Relaxed surfaces of TiCrC2 (R-3m)

Miller indices refer to the conventional cell with roughly a = 3.0 Å, c = 14.5 Å. A slab's termination, or an adsorbate's site, needn't be the most stable one. Unless it was free, the lattice is the bulk crystal's, which may come from another functional.

A (20-25) slab (36 C, 18 Cr and 18 Ti atoms, net moment 29.9 μB), relaxed in r2SCAN with the first 28 atoms held:
72
Lattice="6.0202 0 0 -1.505 10.5524 0 0 0 25.1143" pbc="T T F"
C 0 5.386 10.638
C 3.01 5.386 10.638
Ti 1.505 6.886 10.913
Ti 4.515 6.886 10.913
C 0 8.386 11.189
C 3.01 8.386 11.189
Cr 1.505 9.793 11.507
Cr 4.515 9.793 11.507
C 1.505 0.647 11.825
C 4.515 0.647 11.825
Ti 0 2.147 12.101
Ti 3.01 2.147 12.101
C 1.505 3.646 12.377
C 4.515 3.646 12.377
Cr 0 5.053 12.695
Cr 3.01 5.053 12.695
C 1.505 6.46 13.013
C 4.515 6.46 13.013
Ti 0 7.959 13.289
Ti 3.01 7.959 13.289
C 1.505 9.459 13.565
C 4.515 9.459 13.565
Cr 1.505 0.313 13.883
Cr 4.515 0.313 13.883
C 0 1.72 14.201
C 3.01 1.72 14.201
Ti 1.505 3.22 14.477
Ti 4.515 3.22 14.477
Ti 0 0.269 7.441
Ti 3.01 0.264 7.444
C 1.505 1.592 7.614
C 4.515 1.592 7.613
Cr 0.002 2.982 8.164
Cr 3.009 2.979 8.159
C 1.503 4.332 8.222
C 4.517 4.332 8.223
Ti 0 5.807 8.615
Ti 3.01 5.806 8.615
C 1.505 7.353 8.79
C 4.515 7.352 8.787
Cr -0.002 8.624 9.235
Cr 3.013 8.624 9.235
C 1.505 10.14 9.334
C 4.515 10.14 9.329
Ti 1.505 1.034 9.789
Ti 4.515 1.035 9.789
C 0 2.584 10.004
C 3.01 2.583 10.003
Cr 1.505 3.98 10.361
Cr 4.515 3.977 10.357
C 0.01 4.672 14.801
C 3 4.672 14.802
Cr 4.514 6.061 14.993
Cr 1.505 6.137 15.058
C -0.013 7.527 15.409
C 3.022 7.527 15.409
Ti 1.506 9.137 15.623
Ti 4.514 9.129 15.725
C 1.52 0.007 15.976
C 4.499 0.007 15.978
Cr 0.006 1.407 16.066
Cr 3.005 1.393 16.052
C 1.504 2.69 16.584
C 4.516 2.682 16.584
Ti -0.008 4.16 16.792
Ti 3.019 4.155 16.791
C 4.515 5.62 17.1
Cr -0.235 7.018 17.179
Cr 3.244 7.017 17.178
C 1.504 5.744 17.369
C 4.514 8.191 17.7
C 1.505 7.005 17.95
